Relaxed structures from a DFT study of B on Si's site next to a vacancy of O in SiO2 (P3221)

They can include metastable forms and reference structures, such as a clean host or a free molecule. Learned potentials proposed many of the starting structures, and made any amorphous part.

A periodic cell (BO95Si47, charge +1), relaxed in HSE06:
143
Lattice="-12.2981 4.2602 0 -2.4596 -12.7805 0 7.3788 4.2602 10.8321" pbc="T T T"
Si -6.015 -2.061 0.014
Si -10.973 -2.019 0.015
Si -1.121 -2.019 0.055
O -2.161 -6.209 0.41
O -4.591 -10.288 0.595
O -7.059 -6.047 0.615
O -11.995 -5.936 0.638
O -4.498 -1.949 0.639
O -9.503 -1.794 0.622
O -11.985 2.72 0.562
O -7.078 2.481 0.737
O -4.606 -6.786 1.14
O -9.534 -6.71 1.147
O -9.572 1.725 1.075
O -2.134 -10.993 1.156
O -7.029 -2.46 1.204
O -11.997 -2.408 1.206
O -4.585 1.81 1.189
O -1.936 -2.658 1.49
Si -1.221 -6.487 1.685
Si -10.976 2.137 1.703
Si -3.589 -10.721 1.781
Si -6.059 -6.521 1.786
Si -10.979 -6.43 1.794
Si -8.508 -2.209 1.82
Si -3.608 -2.265 1.923
Si -6.029 2.017 1.868
O 0.517 -3.43 2.246
O -11.492 -7.812 2.442
O -6.58 -7.87 2.484
O -1.663 -7.768 2.525
O -6.471 0.623 2.542
O -1.645 0.698 2.476
O -1.392 -5.157 2.619
O -4.017 -3.628 2.627
O -9.052 -3.531 2.55
Si -1 -3.63 2.7
O -3.534 -9.569 2.901
O -5.966 -5.362 2.907
O -10.909 -5.307 2.947
O 1.437 -1.084 2.908
O -8.465 -1.023 2.902
O -3.505 -1.038 2.925
O -5.975 3.147 3.013
Si -7.519 -8.476 3.647
Si -2.623 -8.459 3.622
Si -7.511 0.039 3.631
Si -2.602 0.119 3.627
Si -9.959 4.331 3.589
Si -5.084 -4.276 3.68
Si -10 -4.193 3.673
O -1.35 -2.994 4.101
O -6.025 -3.101 4.234
O -8.433 1.219 4.216
O 1.355 1.174 4.217
O -3.598 -7.364 4.28
O -8.473 -7.341 4.267
O -3.556 1.232 4.266
O -10.981 -3.139 4.422
O -1.713 -9.121 4.773
O -9.067 -4.859 4.809
O -6.706 -0.655 4.844
O -1.702 -0.526 4.799
O -9.054 3.701 4.761
O -4.138 3.713 4.832
O -4.225 -4.905 4.88
Si -8.549 -6.241 5.441
Si -6.148 -2.038 5.446
Si -1.243 -1.962 5.361
Si -8.541 2.313 5.394
Si 1.275 2.274 5.394
Si -3.66 -6.292 5.48
Si -3.633 2.324 5.462
B 1.405 -6.854 5.673
O 0.254 -1.885 5.92
O 2.735 2.507 6.035
O -2.196 -6.052 6.087
O -7.092 -6 6.086
O -9.68 -2.187 6.145
O -4.698 -1.77 6.093
O -7.108 2.551 6.084
O -2.184 2.554 6.12
O 0.306 -6.707 6.445
O -2.218 -2.489 6.518
O 2.722 -2.484 6.507
O 0.274 1.737 6.537
O -4.653 -6.817 6.636
O -7.13 -2.642 6.57
O -4.653 1.79 6.592
O -7.099 6.043 6.6
Si 1.258 -2.27 7.133
Si -1.108 -6.536 7.173
Si -3.653 -2.262 7.218
Si -6.116 2.007 7.231
Si -1.15 2.013 7.235
Si 3.724 2.003 7.202
Si -6.107 -6.515 7.253
Si -8.566 -2.454 7.273
O -1.555 -7.933 7.848
O 0.774 -3.629 7.832
O -6.653 0.617 7.833
O 3.211 0.624 7.845
O -4.126 -3.656 7.862
O -1.709 0.646 7.868
O -4.237 4.916 7.902
O 3.363 -8.05 8.113
O 1.286 -1.099 8.245
O 3.806 -5.475 8.292
O -1.033 -5.431 8.346
O -6.001 -5.408 8.42
O -3.544 -1.149 8.377
O -6.043 3.099 8.423
O -0.975 3.102 8.411
O 3.76 3.125 8.366
Si -5.032 -4.28 9.038
Si -0.137 -4.267 8.998
Si -7.588 -0.068 8.955
Si -2.613 -0.01 9.029
Si 2.262 -0.042 8.964
Si -0.007 4.23 9.028
Si 2.226 -8.587 9.12
Si -5.091 4.217 9.062
O 3.685 -3.255 9.584
O 1.332 -7.385 9.686
O -5.948 -3.142 9.706
O -1.089 -3.149 9.661
O -3.567 1.09 9.722
O 1.365 1.073 9.701
O -0.936 5.365 9.687
O -6.025 5.31 9.837
O -6.637 -0.653 10.122
O 3.196 -0.733 10.083
O -4.07 -4.918 10.165
O 0.803 -4.868 10.164
O -1.638 -0.631 10.15
O -4.094 3.615 10.168
O 0.946 3.603 10.182
O 5.383 3.47 10.408
Si 3.702 -2.119 10.719
Si 1.309 -6.239 10.828
Si -6.056 -1.982 10.817
Si -1.141 -2.012 10.806
Si -1.094 6.49 10.821

A periodic cell (BO95Si47, charge -1), relaxed in HSE06:
143
Lattice="-12.2981 4.2602 0 -2.4596 -12.7805 0 7.3788 4.2602 10.8321" pbc="T T T"
Si -6.064 -10.551 0.006
Si -6.073 -1.994 0
Si -8.557 2.299 0.013
B -13.775 -6.376 0.138
O -4.595 -10.338 0.578
O -9.509 -1.709 0.642
O -4.627 -1.708 0.639
O -11.998 2.473 0.65
O -2.226 -6.018 0.697
O -7.095 2.532 0.654
O -7.308 -6.104 0.769
O -9.911 -6.675 0.947
O -12.57 -6.205 0.921
O -4.746 -6.752 1.037
O -2.168 -2.534 1.09
O -12.001 -2.349 1.134
O -7.074 -2.514 1.157
O -9.536 1.743 1.174
O -4.632 1.759 1.166
Si -3.289 -10.813 1.488
Si -11.288 -6.509 1.782
Si -6.144 -6.529 1.792
Si -1.151 -6.44 1.815
Si -8.532 -2.263 1.797
Si -3.583 -2.194 1.771
Si -10.985 2.012 1.819
Si -6.082 2.021 1.803
O -1.416 0.638 2.347
O -9.097 -3.636 2.413
O -6.542 -7.909 2.516
O -1.549 -7.805 2.531
O 0.794 -3.607 2.502
O -4.135 -3.542 2.451
O -6.623 0.651 2.458
O -11.434 -7.901 2.601
O -3.312 -9.686 2.723
O -5.994 -5.36 2.891
O -11.044 -5.333 2.881
O -1.123 -5.296 2.948
O -3.407 -1.028 2.86
O -8.45 -1.161 2.968
O 1.405 -1.131 2.975
O -6.002 3.139 2.964
Si -2.548 -8.555 3.539
Si -10.067 -4.257 3.55
Si -2.42 0.097 3.482
Si -7.521 -8.523 3.636
Si -5.049 -4.249 3.567
Si -0.172 -4.21 3.641
Si -7.534 -0.009 3.612
Si -9.952 4.225 3.686
O -3.378 1.235 4.128
O -3.561 -7.483 4.233
O -10.951 -3.085 4.218
O -8.441 -7.362 4.258
O -5.995 -3.156 4.271
O -1.111 -3.083 4.297
O -8.487 1.092 4.292
O 1.382 1.076 4.34
O -1.665 -9.172 4.745
O -9.145 -4.9 4.711
O -4.081 -4.931 4.657
O -1.632 -0.571 4.738
O 0.736 -4.869 4.799
O -6.588 -0.643 4.751
O -9.042 3.571 4.85
O -4.184 3.62 4.823
Si -3.623 -6.312 5.347
Si 1.276 -6.259 5.405
Si -8.556 -6.229 5.397
Si -6.101 -2.026 5.413
Si -1.208 -1.953 5.444
Si -3.59 2.231 5.375
Si 1.309 2.258 5.429
Si -8.552 2.177 5.484
O -2.174 -6.083 6.016
O -9.57 -1.758 6.046
O -7.12 -5.912 6.055
O -4.669 -1.76 6.079
O 0.239 -1.747 6.12
O -2.169 2.541 6.067
O 2.768 2.521 6.058
O -7.108 2.336 6.169
O -4.66 -6.668 6.529
O -7.129 -2.531 6.541
O -4.608 1.627 6.482
O 0.282 -6.778 6.566
O 2.692 -2.562 6.6
O -2.244 -2.444 6.589
O 0.308 1.824 6.616
O -7.08 6.025 6.563
Si -1.177 -6.536 7.199
Si -6.094 -6.394 7.213
Si -8.564 -2.248 7.212
Si 3.765 2.001 7.211
Si -1.161 2.059 7.223
Si 1.255 -2.269 7.255
Si -3.688 -2.195 7.279
Si -6.006 1.88 7.262
O 3.228 0.616 7.829
O -4.126 4.977 7.819
O -1.682 -7.909 7.87
O 3.194 -7.882 7.855
O 0.727 -3.636 7.907
O -1.666 0.674 7.854
O -6.44 0.538 8.034
O -4.27 -3.473 8.052
O -1.128 -5.406 8.347
O 3.842 -5.369 8.329
O -5.86 3.086 8.331
O -6.043 -5.301 8.393
O 1.365 -1.139 8.4
O -3.582 -1.014 8.362
O 3.837 3.094 8.389
O -1.126 3.171 8.391
Si 2.297 -8.527 9.027
Si -0.204 -4.287 9.048
Si 2.322 -0.002 9.011
Si -2.602 0.067 9.012
Si -5.01 4.29 8.971
Si -0.167 4.288 9.039
Si -7.459 -0.119 9.134
Si -5.228 -4.136 9.196
O -5.987 5.385 9.634
O 1.327 -7.427 9.683
O -1.158 -3.165 9.692
O 3.909 -3.162 9.677
O 1.409 1.141 9.682
O -3.512 1.207 9.686
O -1.073 5.451 9.673
O -6.236 -3.164 9.952
O -1.643 -0.602 10.116
O 3.285 -0.64 10.13
O -4.043 3.727 10.135
O -4.215 -4.855 10.246
O 0.737 -4.926 10.187
O 0.751 3.633 10.191
O 5.718 3.623 10.158
O -6.708 -0.84 10.327
Si -1.322 -2.017 10.815
Si 3.748 -2.032 10.8
Si 6.24 2.244 10.797
Si -3.584 2.347 10.819

A periodic cell (BO95Si47, net moment 1 μB), relaxed in HSE06:
143
Lattice="-12.2981 4.2602 0 -2.4596 -12.7805 0 7.3788 4.2602 10.8321" pbc="T T T"
Si -3.606 -6.241 0.021
Si -11.027 -1.99 0.002
Si -6.147 -1.987 0.012
O -12.047 -5.98 0.624
O -12.053 2.524 0.647
O -7.122 2.489 0.621
O -4.645 -10.301 0.655
O -7.112 -6.009 0.652
O -2.167 -6.043 0.714
O -9.585 -1.717 0.654
O -4.707 -1.72 0.666
O -2.26 -2.516 0.995
O -2.182 -11.02 1.148
O -4.649 -6.759 1.135
O -9.583 -6.71 1.139
O -12.013 -2.545 1.148
O -9.593 1.707 1.092
O -4.652 1.76 1.137
O -7.159 -2.498 1.159
Si -3.661 -2.276 1.749
Si -3.632 -10.801 1.806
Si -1.146 -6.582 1.843
Si -11.036 -6.466 1.787
Si -6.097 -6.522 1.793
Si -8.6 -2.219 1.825
Si -11.022 1.999 1.774
Si -6.108 2.001 1.772
O -11.531 -7.855 2.429
O -6.612 -7.908 2.425
O -4.166 -3.661 2.398
O 0.692 -3.611 2.447
O -6.618 0.626 2.424
O -1.667 0.587 2.441
O -1.664 -7.974 2.455
O -9.161 -3.56 2.507
O -3.533 -1.189 2.925
O 1.411 -1.145 2.928
O -6.04 3.124 2.925
O -3.561 -9.695 2.977
O -1.02 -5.508 3.048
O -10.976 -5.355 2.957
O -6.013 -5.419 2.97
O -8.495 -1.098 2.971
Si -0.758 -3.909 3.156
Si -7.523 -8.563 3.582
Si -2.616 -8.561 3.619
Si -5.069 -4.274 3.591
Si -2.547 -0.113 3.594
Si -7.534 0.019 3.601
Si -9.981 4.269 3.585
Si -10.041 -4.249 3.666
O -3.539 -7.397 4.235
O 1.362 1.122 4.246
O -8.433 -7.444 4.289
O -5.991 -3.135 4.254
O -8.457 1.152 4.268
O -3.448 0.979 4.352
O -10.982 -3.204 4.47
O -1.557 -0.876 4.606
O -9.049 -4.936 4.737
O -4.09 -4.886 4.719
O -0.723 -3.452 4.713
O -6.567 -0.613 4.724
O -4.1 3.524 4.669
O -9.035 3.66 4.741
O -1.699 -9.174 4.794
Si -8.527 -6.296 5.412
Si -3.59 -6.268 5.386
Si -6.087 -1.995 5.392
Si -3.579 2.193 5.402
Si 1.301 2.227 5.418
Si -8.522 2.289 5.407
Si -1.058 -2.094 5.529
B 1.412 -6.795 5.656
O -2.141 -6.049 6.037
O -9.703 -1.94 6.013
O -7.06 2.525 6.037
O -2.138 2.504 6.043
O -7.079 -6.036 6.062
O -4.645 -1.771 6.069
O 2.76 2.469 6.054
O 0.304 -1.615 6.231
O -4.608 -6.737 6.544
O 0.35 -6.73 6.495
O -7.152 -2.443 6.514
O -2.171 -2.459 6.631
O 2.775 -2.449 6.578
O 0.309 1.721 6.582
O -4.607 1.763 6.567
O -7.079 6.009 6.575
Si -6.055 -6.523 7.207
Si -1.093 -6.516 7.164
Si -8.607 -2.229 7.166
Si -3.639 -2.237 7.238
Si -6.063 2.02 7.199
Si -1.144 2.006 7.209
Si 3.77 2.005 7.223
Si 1.354 -2.215 7.294
O -6.596 0.65 7.85
O -1.6 -7.887 7.857
O -9.029 -3.602 7.889
O -4.145 -3.622 7.881
O 0.823 -3.611 7.883
O -1.698 0.641 7.854
O 3.258 0.647 7.914
O -4.077 4.862 7.853
O -1.026 -5.39 8.319
O 3.753 -5.296 8.255
O -1.059 3.152 8.335
O 3.842 3.159 8.347
O -6 -5.404 8.366
O -3.589 -1.104 8.384
O -5.994 3.147 8.35
O 1.467 -1.167 8.505
Si 2.305 -8.485 9.013
Si -5.086 -4.257 9.024
Si -0.132 -4.249 9.013
Si -7.572 0.033 8.975
Si -2.627 0.021 9.015
Si -5.053 4.278 8.996
Si -0.128 4.291 8.983
Si 2.353 0.03 9.097
O 1.353 -7.357 9.649
O -1.08 5.437 9.595
O -5.97 5.462 9.583
O -6.032 -3.126 9.662
O -1.089 -3.128 9.669
O 3.845 -3.063 9.655
O 1.364 1.144 9.701
O -3.545 1.172 9.661
O -6.681 -0.65 10.132
O -4.17 -4.876 10.196
O 0.78 -4.868 10.192
O -1.682 -0.615 10.155
O -4.19 3.65 10.206
O 0.735 3.651 10.184
O 5.698 3.687 10.172
O 3.309 -0.556 10.258
Si 1.284 -6.256 10.826
Si -6.117 -1.996 10.808
Si -1.177 -1.993 10.815
Si 6.202 2.286 10.767
Si -1.19 6.507 10.796

A periodic cell (BO95Si47, charge +1), relaxed in HSE06:
143
Lattice="-12.2981 4.2602 0 -2.4596 -12.7805 0 7.3788 4.2602 10.8321" pbc="T T T"
Si -3.598 -6.312 0.02
Si -1.157 -1.993 0.027
O -4.667 -10.231 0.62
O -12.207 -6.051 0.636
O -9.526 -1.744 0.635
O -4.623 -1.746 0.642
O -7.069 2.494 0.634
O -7.147 -6.081 0.679
O -2.171 -6.006 0.694
O -12.002 2.52 0.672
O -9.674 -6.735 1.044
O -11.99 -2.471 1.149
O -7.077 -2.514 1.148
O -4.647 -6.78 1.156
O -2.162 -2.461 1.2
O -9.531 1.775 1.162
O -4.603 1.795 1.156
Si -11.109 -6.495 1.73
Si -6.098 -6.542 1.808
Si -1.129 -6.487 1.818
Si -8.529 -2.26 1.795
Si -3.64 -2.278 1.799
Si -10.982 2.009 1.815
Si -6.082 2.005 1.805
Si -4.138 -10.657 2.02
O -11.55 -7.871 2.437
O -4.16 -3.666 2.411
O -9.067 -3.635 2.433
O -6.562 0.615 2.446
O -6.555 -7.947 2.467
O -1.643 -7.865 2.488
O -11.493 0.628 2.459
O -1.78 0.633 2.462
O -3.448 -9.64 2.943
O -10.996 -5.349 2.865
O -6.025 -5.421 2.963
O -1.056 -5.386 2.988
O -3.602 -1.175 2.993
O -8.437 -1.145 2.957
O 1.38 -1.134 2.977
O -6 3.118 2.966
Si -7.53 -8.525 3.621
Si -10.034 -4.259 3.563
Si -5.08 -4.278 3.588
Si -0.115 -4.251 3.628
Si -7.502 -0.011 3.605
Si -9.967 4.256 3.619
Si -2.537 -8.46 3.664
Si -2.69 -0.064 3.676
O -8.443 -7.371 4.249
O -10.939 -3.109 4.236
O -5.991 -3.129 4.244
O -8.431 1.134 4.247
O -3.555 1.16 4.25
O -3.567 -7.418 4.299
O -1.064 -3.116 4.266
O 1.382 1.126 4.273
O -9.128 -4.912 4.728
O -4.122 -4.892 4.729
O -1.65 -9.158 4.788
O 0.816 -4.869 4.788
O -6.563 -0.63 4.762
O -1.681 -0.628 4.769
O -9.008 3.632 4.754
O -4.143 3.625 4.782
Si -3.637 -6.251 5.43
Si 1.314 -6.267 5.415
Si -8.548 -6.247 5.404
Si -6.055 -2.014 5.406
Si -1.131 -2.004 5.424
Si -8.509 2.246 5.412
Si 1.325 2.237 5.438
Si -3.626 2.261 5.45
O -2.168 -6.039 6.042
O -4.595 -1.77 6.05
O 0.323 -1.722 6.037
O -2.146 2.497 6.027
O -7.107 -5.953 6.061
O -9.531 -1.792 6.074
O -7.063 2.454 6.087
O 2.774 2.485 6.078
O 0.295 -6.762 6.566
O -4.655 -6.69 6.597
O -7.058 -2.513 6.564
O -2.13 -2.474 6.593
O 2.766 -2.502 6.559
O -4.603 1.745 6.611
O 0.303 1.76 6.585
O -7.068 6.004 6.571
Si -1.162 -6.527 7.203
Si -6.111 -6.429 7.24
Si -8.508 -2.283 7.219
Si -3.594 -2.251 7.222
Si 1.313 -2.252 7.196
Si -1.156 2.009 7.211
Si 3.784 1.977 7.229
Si -6.063 1.986 7.262
O 0.76 -3.632 7.813
O -1.699 0.631 7.831
O -1.677 -7.901 7.86
O -9.024 -3.667 7.865
O -4.085 -3.641 7.862
O -6.538 0.604 7.936
O 3.262 0.596 7.864
O -4.165 4.971 7.888
O -1.107 -5.396 8.353
O 3.883 -5.44 8.393
O -6.035 -5.294 8.392
O 1.378 -1.155 8.372
O -3.55 -1.134 8.391
O -5.986 3.139 8.384
O -1.102 3.131 8.364
O 3.863 3.091 8.395
Si 2.338 -8.544 9.018
Si -5.036 -4.206 9.037
Si -0.185 -4.234 8.966
Si -2.606 0.019 9.013
Si 2.333 -0.035 9.021
Si -5.069 4.29 9.036
Si -0.153 4.256 9.018
Si -7.445 -0.091 9.075
O 1.39 -7.387 9.642
O -1.107 -3.101 9.627
O -5.876 -2.974 9.668
O 1.413 1.103 9.687
O -3.54 1.15 9.671
O -6.021 5.398 9.714
O -1.077 5.397 9.674
O 3.92 -3.249 9.784
O 0.755 -4.866 10.129
O 3.271 -0.704 10.145
O -4.132 -4.879 10.187
O -6.496 -0.766 10.205
O -1.645 -0.592 10.153
O 0.786 3.612 10.16
O -4.112 3.661 10.171
O 5.708 3.655 10.216
B -5.703 -1.854 10.431
Si 1.227 -6.252 10.746
Si -1.199 -1.996 10.8
Si 1.306 2.241 10.821
Si -3.601 2.281 10.822
Si -1.154 6.521 10.826

A periodic cell (BO95Si47, net moment 1 μB), relaxed in HSE06:
143
Lattice="-12.2981 4.2602 0 -2.4596 -12.7805 0 7.3788 4.2602 10.8321" pbc="T T T"
Si -3.606 -6.312 0.019
Si -11.006 -1.992 0.007
Si -6.077 -2.015 0.006
Si -1.168 -1.992 0.025
Si -8.544 2.261 0.009
O -4.62 -10.262 0.638
O -12.177 -6.037 0.605
O -7.15 -6.043 0.685
O -2.182 -6.005 0.7
O -9.552 -1.751 0.651
O -4.632 -1.745 0.662
O -12.009 2.511 0.666
O -7.091 2.505 0.656
O -4.663 -6.765 1.148
O -9.668 -6.743 1.061
O -4.627 1.775 1.148
O -12.014 -2.487 1.164
O -7.093 -2.505 1.157
O -2.171 -2.473 1.19
O -9.549 1.764 1.167
Si -11.114 -6.495 1.724
Si -3.614 -10.788 1.797
Si -6.107 -6.531 1.811
Si -1.16 -6.514 1.835
Si -8.545 -2.259 1.804
Si -3.634 -2.256 1.82
Si -11 2.005 1.818
Si -6.078 2.001 1.805
O -11.576 -7.866 2.428
O -4.152 -3.653 2.425
O -9.072 -3.638 2.44
O -6.59 0.615 2.445
O -1.74 0.62 2.432
O -6.603 -7.914 2.464
O -1.687 -7.884 2.488
O 0.783 -3.637 2.46
O -11.002 -5.352 2.863
O -3.539 -9.67 2.975
O -6.018 -5.41 2.967
O -1.073 -5.4 2.996
O -3.576 -1.161 3.003
O -8.459 -1.144 2.967
O 1.372 -1.143 2.984
O -6.009 3.109 2.975
Si -7.534 -8.534 3.624
Si -2.617 -8.525 3.635
Si -10.04 -4.267 3.567
Si -5.072 -4.272 3.595
Si -0.139 -4.257 3.629
Si -7.519 -0.007 3.608
Si -2.637 -0.007 3.618
Si -9.986 4.261 3.616
O -10.94 -3.115 4.242
O -5.996 -3.126 4.242
O -8.463 -7.397 4.273
O -3.572 -7.412 4.302
O -1.081 -3.12 4.268
O -8.451 1.131 4.258
O -3.568 1.124 4.279
O 1.374 1.122 4.288
O -9.132 -4.926 4.725
O -4.126 -4.888 4.745
O -9.014 3.636 4.743
O -1.678 -9.153 4.784
O 0.801 -4.875 4.785
O -6.587 -0.632 4.767
O -1.669 -0.613 4.756
O -4.143 3.628 4.783
Si -8.562 -6.262 5.413
Si -3.637 -6.259 5.43
Si 1.301 -6.269 5.416
Si -6.073 -2.016 5.407
Si -1.15 -1.987 5.41
Si -8.521 2.255 5.412
Si -3.619 2.253 5.428
Si 1.301 2.253 5.435
O 0.306 -1.746 6.047
O -2.154 2.507 6.044
O -7.122 -5.967 6.071
O -2.181 -6.025 6.07
O -9.547 -1.782 6.077
O -4.625 -1.775 6.068
O -7.073 2.467 6.08
O 2.755 2.503 6.076
O 0.283 -6.768 6.563
O -4.66 -6.688 6.6
O -7.083 -2.529 6.552
O -2.15 -2.464 6.581
O 2.758 -2.483 6.566
O -4.605 1.766 6.606
O 0.298 1.765 6.598
O -7.09 6.017 6.584
Si -1.165 -6.521 7.219
Si -6.114 -6.432 7.245
Si -8.525 -2.281 7.221
Si 1.301 -2.255 7.207
Si -3.606 -2.249 7.223
Si -6.064 1.997 7.248
Si -1.165 2.016 7.217
Si 3.758 2.001 7.234
O 0.782 -3.637 7.847
O -1.683 -7.897 7.872
O -9.051 -3.658 7.867
O -4.085 -3.637 7.879
O -6.549 0.617 7.919
O -1.702 0.639 7.85
O 3.237 0.617 7.867
O -4.158 4.971 7.907
O -1.082 -5.399 8.373
O 3.889 -5.431 8.382
O -6.042 -5.288 8.388
O -3.56 -1.128 8.387
O 1.361 -1.143 8.372
O -5.997 3.146 8.377
O -1.106 3.134 8.376
O 3.835 3.113 8.399
Si 2.313 -8.523 9.033
Si -0.148 -4.256 9.011
Si -5.047 -4.201 9.046
Si -2.617 0.017 9.019
Si 2.32 -0.029 9.024
Si -5.077 4.287 9.041
Si -0.157 4.259 9.029
Si -7.444 -0.083 9.068
O 1.38 -7.375 9.668
O -1.086 -3.116 9.651
O -5.891 -2.973 9.673
O -3.554 1.142 9.685
O 1.404 1.101 9.709
O -6.03 5.395 9.714
O -1.082 5.398 9.687
O 3.923 -3.242 9.778
O 3.271 -0.705 10.132
O -4.152 -4.883 10.197
O 0.785 -4.875 10.172
O -6.469 -0.744 10.178
O -1.663 -0.607 10.156
O -4.135 3.647 10.182
O 0.779 3.611 10.17
O 5.704 3.645 10.199
B -5.71 -1.848 10.431
Si 1.304 -6.252 10.823
Si -1.198 -2.002 10.811
